Relaxed surfaces of SrNbO3 (Pm-3m)

Miller indices refer to the conventional cell with roughly a = 4.0 Å. A slab's termination, or an adsorbate's site, needn't be the most stable one. Unless it was free, the lattice is the bulk crystal's, which may come from another functional.

A (100) slab (4 Nb, 12 O and 4 Sr atoms), relaxed in r2SCAN with the first 10 atoms held:
20
Lattice="4.0378 0 0 0 4.0378 0 0 0 29.5325" pbc="T T F"
Sr 0 0 11.738
O 2.019 2.019 11.738
O 2.019 0 13.757
O 0 2.019 13.757
Nb 2.019 2.019 13.757
Sr 0 0 15.776
O 2.019 2.019 15.776
O 2.019 0 17.795
O 0 2.019 17.795
Nb 2.019 2.019 17.795
O 2.019 2.019 7.708
Sr 0 0 7.932
O 2.019 0 9.724
O 0 2.019 9.724
Nb 2.019 2.019 9.697
O 2.019 2.019 19.802
Sr 0 0 19.953
Nb 2.019 2.019 21.734
O 2.019 0 21.766
O 0 2.019 21.766

A (100) slab (8 Nb, 24 O and 8 Sr atoms), relaxed in r2SCAN:
40
Lattice="4.0378 0 0 0 8.0757 0 0 0 31.5514" pbc="T T F"
O 2.019 6.489 7.806
Sr 0 8.009 7.988
Nb 2.019 6.073 9.604
O 0 2.036 9.737
Nb 2.019 2.125 9.793
O 2.019 4.069 9.775
O 0 6.132 9.833
O 2.019 8.066 9.931
Sr 0 4.134 11.632
Sr 0 8.054 11.712
O 2.019 1.895 11.766
O 2.019 5.963 11.773
O 0 1.965 13.776
Nb 2.019 1.972 13.757
O 2.019 3.982 13.782
O 0 6.006 13.772
Nb 2.019 6.008 13.755
O 2.019 8.013 13.8
O 2.019 1.945 15.78
Sr 0 3.989 15.77
O 2.019 5.983 15.772
Sr 0 8.027 15.781
O 0 1.968 17.779
Nb 2.019 1.97 17.797
O 2.019 3.975 17.752
O 0 6.003 17.775
Nb 2.019 6.01 17.795
O 2.019 8.019 17.769
O 2.019 1.925 19.779
Sr 0 4.017 19.839
O 2.019 5.933 19.785
Sr 0 0.096 19.919
O 2.019 4.029 21.62
O 0 2.094 21.719
O 2.019 0.031 21.777
O 0 6.073 21.815
Nb 2.019 6.163 21.758
Nb 2.019 2.035 21.948
Sr 0 3.971 23.564
O 2.019 2.451 23.745

A (110) slab (5 Nb, 15 O and 5 Sr atoms), relaxed in r2SCAN with the first 13 atoms held:
25
Lattice="4.0378 0 0 0 5.7104 0 0 0 29.6759" pbc="T T F"
Sr 0 0 11.983
O 0 2.855 11.983
Nb 2.019 2.855 11.983
O 2.019 1.428 13.41
O 2.019 4.283 13.41
O 0 0 14.838
Nb 2.019 0 14.838
Sr 0 2.855 14.838
O 2.019 1.428 16.266
O 2.019 4.283 16.266
Sr 0 0 17.693
O 0 2.855 17.693
Nb 2.019 2.855 17.693
O 2.019 1.764 8.139
Nb 2.019 0.21 9.123
Sr 0 2.992 9.13
O 0 5.63 9.147
O 2.019 4.16 10.432
O 2.019 1.21 10.801
O 2.019 1.21 18.875
O 2.019 4.16 19.244
Sr 0 2.992 20.546
O 0 5.63 20.529
Nb 2.019 0.21 20.553
O 2.019 1.764 21.537

A (210) slab (6 Nb, 18 O and 6 Sr atoms), relaxed in r2SCAN with the first 10 atoms held:
30
Lattice="4.0378 0 0 0 9.0289 0 0 0 25.3318" pbc="T T F"
O 0 0.903 11.312
Nb 2.019 0.903 11.312
O 2.019 5.417 11.312
Sr 0 3.612 12.214
O 2.019 8.126 12.214
O 2.019 1.806 13.117
O 0 6.32 13.117
Nb 2.019 6.32 13.117
Sr 0 0 14.02
O 2.019 4.514 14.02
O 2.019 3.363 7.919
Nb 2.019 8.169 8.344
O 0 8.268 8.29
Sr 0 1.992 8.378
O 2.019 6.263 8.748
O 2.019 0.822 9.204
Nb 2.019 4.412 9.414
O 0 4.426 9.623
Sr 0 6.912 10.536
O 2.019 2.873 10.722
O 2.019 7.389 14.797
O 0 2.704 14.94
Nb 2.019 2.722 14.948
O 2.019 0.905 15.764
Sr 0 5.222 16.318
Nb 2.019 7.956 16.699
O 0 8.189 16.662
O 2.019 3.448 16.759
Sr 0 1.649 17.332
O 2.019 6.283 17.43

A (221) slab (16 Nb, 48 O and 16 Sr atoms), relaxed in r2SCAN with the first 26 atoms held:
80
Lattice="9.0289 0 0 -3.6116 10.8347 0 0 0 26.1676" pbc="T T F"
O 4.514 0 11.738
Nb -0.903 2.709 11.738
O 3.612 2.709 11.738
O 2.709 5.417 11.738
Nb -2.709 8.126 11.738
O 1.806 8.126 11.738
Sr 1.806 0.602 12.411
O 0.903 3.311 12.411
Sr 0 6.019 12.411
O -0.903 8.728 12.411
O 8.126 1.204 13.084
Nb 2.709 3.913 13.084
O 7.223 3.913 13.084
O 6.32 6.621 13.084
Nb 0.903 9.33 13.084
O 5.417 9.33 13.084
Sr 5.417 1.806 13.757
O 4.514 4.514 13.757
Sr 3.612 7.223 13.757
O 2.709 9.932 13.757
O 2.709 2.408 14.43
O 1.806 5.116 14.43
Nb 6.32 5.116 14.43
O 0.903 7.825 14.43
O 0 10.534 14.43
Nb 4.514 10.534 14.43
O 5.191 9.926 7.608
O 7.358 4.96 7.798
O 0.611 2.01 8.098
Nb 3.336 10.144 8.15
O -0.95 7.626 8.277
Sr 7.085 2.696 8.494
Sr 5.552 7.642 8.496
Nb 0.535 0.382 8.962
O 5.568 0.36 9.024
Nb -0.801 5.949 9.049
O 2.897 8.503 9.089
O 4.634 3.072 9.219
O 3.931 5.854 9.244
Sr 2.061 3.559 9.489
O 1.057 6.037 9.601
Sr 0.026 9.327 9.715
O 2.703 0.896 9.763
O -2.609 9.491 10.216
Nb 4.48 1.569 10.329
O -0.869 4.111 10.309
Nb 2.803 6.883 10.321
O -1.949 6.604 10.487
O -0.029 1.261 10.63
O 6.31 2.078 11.144
Sr 5.345 4.762 11.086
O 4.48 7.593 11.193
Sr 3.585 10.241 11.283
Sr 0.007 2.994 14.891
O 0.896 0.365 14.996
O -0.889 5.716 15.02
Sr -1.711 8.472 15.085
O 6.435 3.429 15.544
O 4.809 8.862 15.663
Nb 2.729 0.902 15.846
Nb 0.845 6.331 15.833
O 7.275 0.773 15.93
O 5.431 6.17 15.894
O 4.516 1.518 16.405
Sr 3.721 4.09 16.443
O 2.772 6.649 16.482
Sr 1.37 9.672 16.681
O -0.092 7.523 16.931
O -1.143 10.217 16.946
O 1.659 2.112 17.099
Nb 4.302 7.688 17.118
Nb 6.58 2.347 17.214
O 0.604 4.781 17.163
Sr 5.475 10.597 17.648
Sr -1.867 5.739 17.71
O 3.385 9.081 17.911
Nb 0.269 3.1 18.018
O 5.6 3.652 18.091
O 5.707 7.552 18.278
O 7.959 1.789 18.557

A (310) slab (8 Nb, 24 O and 8 Sr atoms), relaxed in r2SCAN with the first 15 atoms held:
40
Lattice="4.0378 0 0 0 12.7688 0 0 0 24.9766" pbc="T T F"
O 2.019 3.192 10.892
O 2.019 9.577 10.892
Sr 0 1.277 11.531
O 0 7.661 11.531
Nb 2.019 7.661 11.531
O 2.019 5.746 12.169
O 2.019 12.13 12.169
O 0 3.831 12.808
Nb 2.019 3.831 12.808
Sr 0 10.215 12.808
O 2.019 1.915 13.446
O 2.019 8.3 13.446
O 0 0 14.084
Nb 2.019 0 14.084
Sr 0 6.384 14.084
O 2.019 3.966 7.268
Nb 2.019 5.736 7.958
O 0 6.065 7.983
Sr 0 0.167 8.064
O 2.019 10.77 8.398
Nb 2.019 2.863 8.851
O 0 2.658 8.992
Sr 0 8.855 9.098
O 2.019 0.681 9.581
O 2.019 7.06 9.554
Nb 2.019 11.499 10.186
O 0 11.55 10.253
Sr 0 5.063 10.46
O 2.019 10.792 14.488
O 2.019 4.601 14.638
O 0 8.981 15.258
Nb 2.019 8.924 15.462
Sr 0 2.352 15.851
O 2.019 7.043 15.947
O 2.019 0.416 15.985
Sr 0 11.334 16.438
Nb 2.019 5.041 16.486
O 0 5.124 16.491
O 2.019 9.962 17.001
O 2.019 3.283 17.067

A (211) slab (7 Nb, 21 O and 7 Sr atoms), relaxed in r2SCAN:
35
Lattice="5.7104 0 0 0 6.9937 0 0 0 26.9391" pbc="T T F"
O 1.215 6.86 7.973
Sr 0.05 1.941 8.457
O 1.4 3.946 8.547
Nb 0.358 5.512 8.836
O 3.336 2.063 8.851
O 4.315 4.692 9.462
Nb 2.825 3.449 10
Sr 2.919 0.03 10.232
O 5.472 0.009 10.187
O 1.34 2.329 10.854
O 4.196 2.462 11.272
Nb 5.65 1.201 11.81
O 2.732 4.656 11.824
Sr 5.6 4.618 11.964
O 1.374 0.002 12.589
O 4.238 0.028 12.694
O 0.142 2.331 13.47
Sr 2.793 2.331 13.47
Nb 2.775 5.828 13.47
O 4.238 4.635 14.245
O 1.374 4.661 14.35
Sr 5.6 0.044 14.975
O 2.732 0.006 15.115
Nb 5.65 3.461 15.129
O 4.196 2.201 15.667
O 1.34 2.333 16.085
Sr 2.919 4.632 16.707
O 5.472 4.653 16.752
Nb 2.825 1.213 16.939
O 4.315 6.964 17.477
O 3.336 2.6 18.088
Nb 0.358 6.144 18.103
O 1.4 0.717 18.392
Sr 0.05 2.722 18.482
O 1.215 4.796 18.967
